Relaxed structures: amorphous Ge0.9Zr0.1O2 on GaN

The learned potential PET-MAD made the insulator by melting and quenching. DFT then relaxed each cell, the stacks only partly.

A periodic stack with two interfaces, and hydrogen caps where the channel is cut (Ga120Ge36H18N120O89Zr4), relaxed in r2SCAN:
387
Lattice="9.5674 5.5237 0 -9.5674 5.5237 0 0 0 48.394" pbc="T T T"
Ga 4.831 8.225 0.044
Ga 1.588 2.779 0.131
Ga -3.213 5.472 0.104
Ga -4.764 8.26 0.081
Ga -6.373 5.508 0.19
N -1.528 10.085 0.546
N -1.615 4.534 0.621
N 4.807 4.584 0.635
N 3.197 7.316 0.568
N 6.425 7.262 0.589
N 0.022 7.362 0.587
N 0.027 1.798 0.677
N -4.776 4.56 0.722
N 1.549 4.619 0.673
N -3.181 7.327 0.667
N -6.367 7.37 0.683
N 1.609 10.099 0.695
Ga -1.586 10.124 2.543
Ga -0.003 1.832 2.606
Ga 3.192 1.848 2.633
Ga -4.778 4.595 2.645
Ga -1.591 4.587 2.582
Ga 1.587 4.616 2.604
Ga 4.79 4.613 2.58
Ga 6.392 7.344 2.558
Ga -3.185 7.364 2.614
Ga 0.005 7.368 2.558
Ga 3.184 7.358 2.555
Ga 1.584 10.118 2.618
N 0 0 3.237
N -4.784 2.762 3.237
N -1.595 2.762 3.237
N 1.595 2.762 3.237
N 4.784 2.762 3.237
N -6.378 5.524 3.237
N -3.189 5.524 3.237
N 0 5.524 3.237
N 3.189 5.524 3.237
N 6.378 5.524 3.237
N -1.595 8.286 3.237
N 1.595 8.286 3.237
Ga 0 0 5.194
Ga -4.784 2.762 5.194
Ga -1.595 2.762 5.194
Ga 1.595 2.762 5.194
Ga 4.784 2.762 5.194
Ga -6.378 5.524 5.194
Ga -3.189 5.524 5.194
Ga 0 5.524 5.194
Ga 3.189 5.524 5.194
Ga 6.378 5.524 5.194
Ga -1.595 8.286 5.194
Ga 1.595 8.286 5.194
N -3.189 1.841 5.835
N 0 1.841 5.835
N 3.189 1.841 5.835
N -7.973 4.603 5.835
N -4.784 4.603 5.835
N -1.595 4.603 5.835
N 1.595 4.603 5.835
N 4.784 4.603 5.835
N 7.973 4.603 5.835
N -3.189 7.365 5.835
N 0 7.365 5.835
N 3.189 7.365 5.835
Ga -3.189 1.841 7.792
Ga 0 1.841 7.792
Ga 3.189 1.841 7.792
Ga -7.973 4.603 7.792
Ga -4.784 4.603 7.792
Ga -1.595 4.603 7.792
Ga 1.595 4.603 7.792
Ga 4.784 4.603 7.792
Ga 7.973 4.603 7.792
Ga -3.189 7.365 7.792
Ga 0 7.365 7.792
Ga 3.189 7.365 7.792
N 0 0 8.432
N -4.784 2.762 8.432
N -1.595 2.762 8.432
N 1.595 2.762 8.432
N 4.784 2.762 8.432
N -6.378 5.524 8.432
N -3.189 5.524 8.432
N 0 5.524 8.432
N 3.189 5.524 8.432
N 6.378 5.524 8.432
N -1.595 8.286 8.432
N 1.595 8.286 8.432
Ga 0 0 10.389
Ga -4.784 2.762 10.389
Ga -1.595 2.762 10.389
Ga 1.595 2.762 10.389
Ga 4.784 2.762 10.389
Ga -6.378 5.524 10.389
Ga -3.189 5.524 10.389
Ga 0 5.524 10.389
Ga 3.189 5.524 10.389
Ga 6.378 5.524 10.389
Ga -1.595 8.286 10.389
Ga 1.595 8.286 10.389
N -3.189 1.841 11.029
N 0 1.841 11.029
N 3.189 1.841 11.029
N -7.973 4.603 11.029
N -4.784 4.603 11.029
N -1.595 4.603 11.029
N 1.595 4.603 11.029
N 4.784 4.603 11.029
N 7.973 4.603 11.029
N -3.189 7.365 11.029
N 0 7.365 11.029
N 3.189 7.365 11.029
H -3.189 1.841 12.049
H 0 1.841 12.049
H 3.189 1.841 12.049
H -7.973 4.603 12.049
H -1.595 4.603 12.049
H 4.784 4.603 12.049
H -3.189 7.365 12.049
H 0 7.365 12.049
H 3.189 7.365 12.049
H -3.189 1.841 16.009
H 0 1.841 16.009
H 3.189 1.841 16.009
H -7.973 4.603 16.009
H -1.595 4.603 16.009
H 4.784 4.603 16.009
H -3.189 7.365 16.009
H 0 7.365 16.009
H 3.189 7.365 16.009
N -3.189 1.841 17.029
N 0 1.841 17.029
N 3.189 1.841 17.029
N -7.973 4.603 17.029
N -4.784 4.603 17.029
N -1.595 4.603 17.029
N 1.595 4.603 17.029
N 4.784 4.603 17.029
N 7.973 4.603 17.029
N -3.189 7.365 17.029
N 0 7.365 17.029
N 3.189 7.365 17.029
Ga 0 0 17.669
Ga -4.784 2.762 17.669
Ga -1.595 2.762 17.669
Ga 1.595 2.762 17.669
Ga 4.784 2.762 17.669
Ga -6.378 5.524 17.669
Ga -3.189 5.524 17.669
Ga 0 5.524 17.669
Ga 3.189 5.524 17.669
Ga 6.378 5.524 17.669
Ga -1.595 8.286 17.669
Ga 1.595 8.286 17.669
N 0 0 19.626
N -4.784 2.762 19.626
N -1.595 2.762 19.626
N 1.595 2.762 19.626
N 4.784 2.762 19.626
N -6.378 5.524 19.626
N -3.189 5.524 19.626
N 0 5.524 19.626
N 3.189 5.524 19.626
N 6.378 5.524 19.626
N -1.595 8.286 19.626
N 1.595 8.286 19.626
Ga -3.189 1.841 20.266
Ga 0 1.841 20.266
Ga 3.189 1.841 20.266
Ga -7.973 4.603 20.266
Ga -4.784 4.603 20.266
Ga -1.595 4.603 20.266
Ga 1.595 4.603 20.266
Ga 4.784 4.603 20.266
Ga 7.973 4.603 20.266
Ga -3.189 7.365 20.266
Ga 0 7.365 20.266
Ga 3.189 7.365 20.266
N -3.189 1.841 22.223
N 0 1.841 22.223
N 3.189 1.841 22.223
N -7.973 4.603 22.223
N -4.784 4.603 22.223
N -1.595 4.603 22.223
N 1.595 4.603 22.223
N 4.784 4.603 22.223
N 7.973 4.603 22.223
N -3.189 7.365 22.223
N 0 7.365 22.223
N 3.189 7.365 22.223
Ga 0 0 22.863
Ga -4.784 2.762 22.863
Ga -1.595 2.762 22.863
Ga 1.595 2.762 22.863
Ga 4.784 2.762 22.863
Ga -6.378 5.524 22.863
Ga -3.189 5.524 22.863
Ga 0 5.524 22.863
Ga 3.189 5.524 22.863
Ga 6.378 5.524 22.863
Ga -1.595 8.286 22.863
Ga 1.595 8.286 22.863
N 0 0 24.82
N -4.784 2.762 24.82
N -1.595 2.762 24.82
N 1.595 2.762 24.82
N 4.784 2.762 24.82
N -6.378 5.524 24.82
N -3.189 5.524 24.82
N 0 5.524 24.82
N 3.189 5.524 24.82
N 6.378 5.524 24.82
N -1.595 8.286 24.82
N 1.595 8.286 24.82
Ga 3.176 1.833 25.45
Ga -3.185 1.844 25.473
Ga 0.001 1.841 25.463
Ga -7.978 4.605 25.468
Ga -4.791 4.606 25.454
Ga -1.597 4.607 25.474
Ga 1.584 4.619 25.487
Ga 4.786 4.623 25.458
Ga 7.981 4.617 25.489
Ga -3.171 7.36 25.458
Ga -0.013 7.363 25.5
Ga 3.184 7.381 25.465
N -3.194 1.864 27.416
N 0.019 1.883 27.387
N 3.181 1.856 27.424
N -7.983 4.621 27.387
N -4.82 4.633 27.387
N -1.643 4.634 27.404
N 4.782 4.633 27.444
N 1.562 4.679 27.442
N 7.998 4.679 27.428
N -3.179 7.387 27.434
N 3.178 7.43 27.41
N -0.067 7.379 27.46
Ga 4.785 2.78 27.814
Ga -4.777 2.818 27.992
Ga -1.581 2.784 28.032
Ga 1.574 2.819 28.04
Ga 1.548 8.308 28.045
Ga 0.039 0.055 28.093
Ga -6.408 5.52 28.078
Ga -3.235 5.536 28.057
Ga -0.077 5.544 28.144
Ga 6.413 5.544 28.129
Ga 3.162 5.581 28.063
Ga -1.609 8.378 28.148
O -1.392 2.82 29.828
O 1.938 3.045 29.791
O -3.629 5.562 29.845
O 3.356 5.993 29.827
O 1.181 8.481 29.801
O -2.256 8.908 29.768
O 0.243 0.286 29.892
O -6.449 5.417 29.908
O 6.238 5.824 29.938
O -4.582 2.853 29.968
O -0.369 5.494 29.971
Ge 4.827 6.602 30.516
Ge -7.908 5.541 30.843
Ge -1.042 4.155 30.867
Ge -4.026 4.324 30.976
Ge 1.755 3.135 31.478
Ge 0.816 8.271 31.465
Ge -2.155 9.151 31.483
O -2.502 4.191 31.866
O 1.888 1.428 32.011
O -0.843 8.083 31.967
O -3.808 8.804 31.971
O 0.183 3.691 32.121
O 2.972 4.236 32.058
O 1.553 6.864 32.144
O 1.374 9.85 32.093
O 4.489 6.593 32.219
O -5.196 4.369 32.258
O 7.798 5.174 32.345
Ge 2.911 5.901 32.586
Ge -4.3 8.265 33.569
O -5.53 7.055 33.722
Ge 8.28 5.692 33.919
O -0.057 1.443 34
Ge -5.205 4.236 34.017
O -2.781 7.496 34.025
O -1.087 5.177 34.206
O 1.942 3.267 34.323
O 2.673 5.915 34.334
Zr -7.424 6.646 34.252
Zr -0.001 3.607 34.623
O 4.749 4.018 34.614
O -6.719 4.844 34.57
O 4.401 8.084 34.55
O -3.785 4.803 34.837
Ge -2.504 5.978 34.792
O 6.929 6.455 34.81
O -0.665 9.924 34.974
Ge 3.252 7.192 35.472
Zr 3.217 4.209 35.843
O 1.977 8.196 36.119
O 0.912 4.64 36.237
O 1.763 1.527 36.262
O -1.016 2.851 36.328
Ge -2.297 1.637 36.36
O -2.23 6.42 36.46
O 3.726 5.993 36.623
Ge -1.182 9.799 36.638
O -2.836 9.352 36.726
O -3.694 2.177 37.218
O 8.381 6 37.246
O 4.115 3.321 37.425
Zr 0.567 1.805 37.737
O -0.181 8.903 37.718
Ge 1.371 8.087 37.751
Ge 0.37 5.033 37.908
Ge 5.7 3.453 38.106
Ge -2.688 6.022 38.085
O 1.279 6.452 38.3
O -3.898 4.772 38.379
O 0.868 3.534 38.628
Ge -3.663 3.082 38.739
O -1.18 5.371 38.679
O -3.307 7.472 38.845
O 2.392 8.873 38.919
O 5.987 4.813 39.195
O -8.429 6.169 39.218
O -2.045 2.713 39.341
O 4.786 7.983 39.928
Ge 3.084 8.164 40.375
O 2.207 6.725 40.841
Ge 0.864 0.658 40.915
Ge 6.164 5.113 40.913
Ge -1.733 2.462 41.063
O -0.043 2.126 41.287
O 7.038 6.513 41.461
O 0.282 10.149 41.46
O 4.615 5.394 41.64
O -2.451 9.349 41.613
O 2.943 9.261 41.742
O -2.601 6.586 41.852
O -2.245 3.823 42.018
O -7.405 6.414 42.094
O 0.09 5.386 42.204
O 4.624 2.781 42.343
O 2.217 3.65 42.369
Ge 1.536 6.374 42.442
Ge -3.246 8.075 42.488
Ge -1.594 5.357 42.562
Ge 1.409 9.438 42.618
Ge 3.798 4.388 42.817
O 0.84 7.855 43.096
Ge 1.853 2.194 43.217
O 2.783 5.79 43.497
O 0.303 2.135 44.126
O 1.195 10.344 44.123
O -2.769 8.213 44.218
O -1.991 5.441 44.282
O 2.929 2.172 44.625
O -5.88 4.25 44.619
O 4.554 4.249 44.581
Ge 6.058 3.589 45.536
Ge -7.501 4.511 45.603
Ge 3.233 3.53 45.746
Ge 0.28 1.886 45.844
Ge -1.821 6.241 45.794
Ge -4.789 4.443 45.944
O -1.217 2.383 46.545
O 6.574 4.954 46.464
O -3.399 5.511 46.532
O -8.898 5.759 46.512
O -2.045 7.883 46.514
O 1.606 8.627 46.514
O 4.727 2.758 46.579
O 3.018 5.043 46.583
O -0.429 5.593 46.57
O 1.611 2.829 46.657
O -4.386 2.946 46.67
O -6.203 5.342 46.744
Ga -1.562 2.682 48.325
Ga 6.409 5.427 48.253
Ga 3.174 5.452 48.343
Ga -1.587 8.23 48.337
Ga 1.625 8.295 48.312
Ga -9.48 5.508 48.355
Ga -0.033 5.508 48.356

A periodic stack with two interfaces, and hydrogen caps where the channel is cut (Ga120Ge36H18N120O89Zr4), relaxed in r2SCAN:
387
Lattice="9.5674 5.5237 0 -9.5674 5.5237 0 0 0 49.0898" pbc="T T T"
Ga -1.677 2.84 0.017
Ga 4.845 2.859 -0.004
Ga 1.609 2.751 0.064
Ga 3.188 5.481 0.121
Ga 6.302 5.609 0.055
Ga 1.632 8.308 0.108
N -7.959 4.656 0.525
N -0.056 1.861 0.601
N -4.753 4.624 0.622
N 7.956 4.658 0.566
N 0.027 7.348 0.563
N -3.125 7.434 0.645
N -3.239 1.922 0.665
N 3.235 1.9 0.652
N 1.545 4.587 0.694
N -1.603 4.679 0.65
N 3.171 7.342 0.67
N 4.783 4.64 0.76
Ga -0.014 1.844 2.577
Ga -3.201 1.855 2.595
Ga 3.204 1.854 2.588
Ga -7.968 4.622 2.571
Ga -4.772 4.605 2.564
Ga -1.6 4.619 2.592
Ga 1.584 4.601 2.621
Ga 4.787 4.599 2.644
Ga 7.966 4.607 2.554
Ga -3.179 7.375 2.571
Ga -0.007 7.356 2.574
Ga 3.198 7.36 2.616
N 0 0 3.237
N -4.784 2.762 3.237
N -1.595 2.762 3.237
N 1.595 2.762 3.237
N 4.784 2.762 3.237
N -6.378 5.524 3.237
N -3.189 5.524 3.237
N 0 5.524 3.237
N 3.189 5.524 3.237
N 6.378 5.524 3.237
N -1.595 8.286 3.237
N 1.595 8.286 3.237
Ga 0 0 5.194
Ga -4.784 2.762 5.194
Ga -1.595 2.762 5.194
Ga 1.595 2.762 5.194
Ga 4.784 2.762 5.194
Ga -6.378 5.524 5.194
Ga -3.189 5.524 5.194
Ga 0 5.524 5.194
Ga 3.189 5.524 5.194
Ga 6.378 5.524 5.194
Ga -1.595 8.286 5.194
Ga 1.595 8.286 5.194
N -3.189 1.841 5.835
N 0 1.841 5.835
N 3.189 1.841 5.835
N -7.973 4.603 5.835
N -4.784 4.603 5.835
N -1.595 4.603 5.835
N 1.595 4.603 5.835
N 4.784 4.603 5.835
N 7.973 4.603 5.835
N -3.189 7.365 5.835
N 0 7.365 5.835
N 3.189 7.365 5.835
Ga -3.189 1.841 7.792
Ga 0 1.841 7.792
Ga 3.189 1.841 7.792
Ga -7.973 4.603 7.792
Ga -4.784 4.603 7.792
Ga -1.595 4.603 7.792
Ga 1.595 4.603 7.792
Ga 4.784 4.603 7.792
Ga 7.973 4.603 7.792
Ga -3.189 7.365 7.792
Ga 0 7.365 7.792
Ga 3.189 7.365 7.792
N 0 0 8.432
N -4.784 2.762 8.432
N -1.595 2.762 8.432
N 1.595 2.762 8.432
N 4.784 2.762 8.432
N -6.378 5.524 8.432
N -3.189 5.524 8.432
N 0 5.524 8.432
N 3.189 5.524 8.432
N 6.378 5.524 8.432
N -1.595 8.286 8.432
N 1.595 8.286 8.432
Ga 0 0 10.389
Ga -4.784 2.762 10.389
Ga -1.595 2.762 10.389
Ga 1.595 2.762 10.389
Ga 4.784 2.762 10.389
Ga -6.378 5.524 10.389
Ga -3.189 5.524 10.389
Ga 0 5.524 10.389
Ga 3.189 5.524 10.389
Ga 6.378 5.524 10.389
Ga -1.595 8.286 10.389
Ga 1.595 8.286 10.389
N -3.189 1.841 11.029
N 0 1.841 11.029
N 3.189 1.841 11.029
N -7.973 4.603 11.029
N -4.784 4.603 11.029
N -1.595 4.603 11.029
N 1.595 4.603 11.029
N 4.784 4.603 11.029
N 7.973 4.603 11.029
N -3.189 7.365 11.029
N 0 7.365 11.029
N 3.189 7.365 11.029
H -3.189 1.841 12.049
H 0 1.841 12.049
H 3.189 1.841 12.049
H -7.973 4.603 12.049
H -1.595 4.603 12.049
H 4.784 4.603 12.049
H -3.189 7.365 12.049
H 0 7.365 12.049
H 3.189 7.365 12.049
H -3.189 1.841 16.009
H 0 1.841 16.009
H 3.189 1.841 16.009
H -7.973 4.603 16.009
H -1.595 4.603 16.009
H 4.784 4.603 16.009
H -3.189 7.365 16.009
H 0 7.365 16.009
H 3.189 7.365 16.009
N -3.189 1.841 17.029
N 0 1.841 17.029
N 3.189 1.841 17.029
N -7.973 4.603 17.029
N -4.784 4.603 17.029
N -1.595 4.603 17.029
N 1.595 4.603 17.029
N 4.784 4.603 17.029
N 7.973 4.603 17.029
N -3.189 7.365 17.029
N 0 7.365 17.029
N 3.189 7.365 17.029
Ga 0 0 17.669
Ga -4.784 2.762 17.669
Ga -1.595 2.762 17.669
Ga 1.595 2.762 17.669
Ga 4.784 2.762 17.669
Ga -6.378 5.524 17.669
Ga -3.189 5.524 17.669
Ga 0 5.524 17.669
Ga 3.189 5.524 17.669
Ga 6.378 5.524 17.669
Ga -1.595 8.286 17.669
Ga 1.595 8.286 17.669
N 0 0 19.626
N -4.784 2.762 19.626
N -1.595 2.762 19.626
N 1.595 2.762 19.626
N 4.784 2.762 19.626
N -6.378 5.524 19.626
N -3.189 5.524 19.626
N 0 5.524 19.626
N 3.189 5.524 19.626
N 6.378 5.524 19.626
N -1.595 8.286 19.626
N 1.595 8.286 19.626
Ga -3.189 1.841 20.266
Ga 0 1.841 20.266
Ga 3.189 1.841 20.266
Ga -7.973 4.603 20.266
Ga -4.784 4.603 20.266
Ga -1.595 4.603 20.266
Ga 1.595 4.603 20.266
Ga 4.784 4.603 20.266
Ga 7.973 4.603 20.266
Ga -3.189 7.365 20.266
Ga 0 7.365 20.266
Ga 3.189 7.365 20.266
N -3.189 1.841 22.223
N 0 1.841 22.223
N 3.189 1.841 22.223
N -7.973 4.603 22.223
N -4.784 4.603 22.223
N -1.595 4.603 22.223
N 1.595 4.603 22.223
N 4.784 4.603 22.223
N 7.973 4.603 22.223
N -3.189 7.365 22.223
N 0 7.365 22.223
N 3.189 7.365 22.223
Ga 0 0 22.863
Ga -4.784 2.762 22.863
Ga -1.595 2.762 22.863
Ga 1.595 2.762 22.863
Ga 4.784 2.762 22.863
Ga -6.378 5.524 22.863
Ga -3.189 5.524 22.863
Ga 0 5.524 22.863
Ga 3.189 5.524 22.863
Ga 6.378 5.524 22.863
Ga -1.595 8.286 22.863
Ga 1.595 8.286 22.863
N 0 0 24.82
N -4.784 2.762 24.82
N -1.595 2.762 24.82
N 1.595 2.762 24.82
N 4.784 2.762 24.82
N -6.378 5.524 24.82
N -3.189 5.524 24.82
N 0 5.524 24.82
N 3.189 5.524 24.82
N 6.378 5.524 24.82
N -1.595 8.286 24.82
N 1.595 8.286 24.82
Ga 0.007 1.83 25.452
Ga -7.969 4.608 25.503
Ga -4.789 4.598 25.479
Ga -1.599 4.618 25.451
Ga 1.599 4.595 25.491
Ga 4.782 4.597 25.46
Ga -6.371 7.361 25.469
Ga -3.189 7.354 25.485
Ga 0.013 7.369 25.479
Ga 3.179 7.357 25.469
Ga 6.367 7.358 25.451
Ga -1.591 10.125 25.452
N -0.024 1.804 27.438
N -4.799 4.537 27.401
N -1.591 4.595 27.422
N 4.803 4.576 27.392
N -6.358 7.348 27.392
N -3.171 7.292 27.438
N 3.163 7.302 27.393
N 6.389 7.336 27.438
N 0.041 7.353 27.418
N -1.589 10.106 27.38
N 1.599 4.541 27.465
N -7.981 4.632 27.475
Ga -1.601 2.764 27.856
Ga 3.211 5.476 28.049
Ga 6.391 5.481 28.023
Ga -1.581 8.248 28.021
Ga 1.62 2.683 28.079
Ga -3.221 5.449 28.126
Ga -6.343 5.525 28.118
Ga 0.012 5.519 28.054
Ga -4.768 8.239 28.055
Ga 4.752 8.227 28.064
Ga 1.624 8.285 28.121
Ga -0.038 11.002 28.084
O 1.61 2.099 29.818
O 4.68 7.754 29.808
O -1.321 8.398 29.794
O -3.235 4.965 29.893
O 3.487 5.106 29.88
O 6.49 5.215 29.873
O -0.02 5.613 29.859
O -5.972 5.742 29.876
O -4.602 8.266 29.867
O 1.939 8.592 29.882
O 9.127 5.616 30.045
O -0.838 2.927 30.715
Ge 5.222 4.232 30.684
Ge 0.326 1.572 30.823
Ge 3.347 8.237 30.844
Ge -4.671 5.227 30.886
Ge -1.47 9.69 30.897
Ge -0.262 4.559 31.184
Ge 2.778 5.327 31.522
O -5.436 3.933 31.826
O 6.585 3.892 31.916
O 1.371 4.388 31.874
O 2.79 6.988 31.971
O 4.26 4.562 32.165
O -4.046 6.234 32.212
O -0.349 9.236 32.202
O 0.64 0.954 32.397
O -1.206 5.208 32.478
Ge -2.684 5.751 33.199
Ge -0.856 8.514 33.708
O -2.302 7.396 33.794
Zr 5.552 3.572 33.929
Ge 0.752 1.366 34.093
O -2.421 1.95 34.269
O 0.753 3.109 34.251
O 3.657 3.194 34.261
O 0.591 7.895 34.401
O -3.163 4.754 34.522
O -1.905 9.689 34.481
O 5.611 5.32 34.818
O 2.154 5.499 34.77
O -7.321 6.275 34.808
Ge 2.199 3.769 35.016
O -0.361 0.542 35.109
Ge 7.445 5.912 35.086
Ge -3.211 3.167 35.273
O 4.68 8.177 35.435
Ge 1.248 6.767 35.576
O -3.935 8.594 36.149
O -0.087 5.953 36.327
Ge -7.122 6.75 36.481
O 2.229 2.994 36.619
O 2.258 7.644 36.691
O -2.423 3.172 36.819
Ge 5.576 4.719 36.819
O 7.051 5.738 36.85
Ge 3.995 7.417 36.866
O 4.119 5.645 37.072
O -5.566 6.299 37.063
O -8.33 5.954 37.491
O -2.51 6.074 37.629
Ge -0.78 6.142 37.911
Zr -4.059 7.208 37.883
O 4.784 8.096 38.243
O -0.612 7.873 38.372
O 5.655 3.813 38.508
Zr -2.818 2.514 38.671
Ge 0.565 1.011 38.955
O -0.605 2.315 38.994
O -0.051 5.039 39.023
O 6.481 6.3 39.678
O -4.312 6.489 39.789
O -2.643 4.007 40.011
Ge 6.133 4.667 40.017
O 1.723 1.802 40.121
Ge -0.967 8.114 40.062
O 0.179 10.86 40.205
Zr 0.344 3.715 40.479
Ge -3.097 5.583 40.621
O -1.674 6.591 40.566
O -2.028 9.35 40.605
O 2.153 4.388 40.728
O 0.5 8.017 41.005
O 4.993 4.352 41.283
Ge 0.903 0.834 41.51
Ge 3.394 4.264 41.919
O 0.018 2.251 41.993
O -0.032 5.273 42.333
O -3.106 5.287 42.396
Ge 0.395 7.099 42.478
O -7.796 5.239 42.55
O 3.255 2.721 42.782
O 3.085 5.71 42.873
Ge -1.628 5.596 43.256
O 1.66 7.947 43.339
O -1.098 7.271 43.437
Ge 1.48 9.629 43.871
Ge 3.068 2.39 44.48
Ge 3.483 6.136 44.509
O -0.111 9.969 44.509
O 4.43 7.58 44.694
O 1.874 1.111 44.887
O -1.748 4.95 44.861
O 2.013 3.714 44.997
O 4.493 4.774 45.034
O -4.954 7.384 45.102
O 2.389 9.541 45.34
O -0.543 2.532 45.378
O -4.479 4.625 45.372
O 2.035 6.279 45.52
O 7.109 4.474 45.555
Ge -5.609 3.367 45.751
Ge 0.74 1.61 46.111
Ge -0.842 9.806 46.073
Ge -1.228 3.948 46.155
Ge -4.631 6.117 46.306
Ge 5.571 4.597 46.402
Ge 1.814 4.747 46.392
O -0.04 0.214 47.017
O 0.102 4.957 47.076
O 1.433 2.662 47.324
O -6.074 6.013 47.288
O -3.161 6.043 47.257
O -0.606 8.645 47.346
O 5.455 3.152 47.381
O -2.221 3.3 47.398
O 5.806 5.983 47.432
O 3.778 8.488 47.441
O 3.115 4.816 47.519
Ga -0.026 0.041 49.015
Ga -6.29 5.592 49.034
Ga -3.187 5.603 49.039
Ga -1.564 8.337 48.956
Ga 4.737 8.307 49.005
Ga -0.001 5.477 49.085
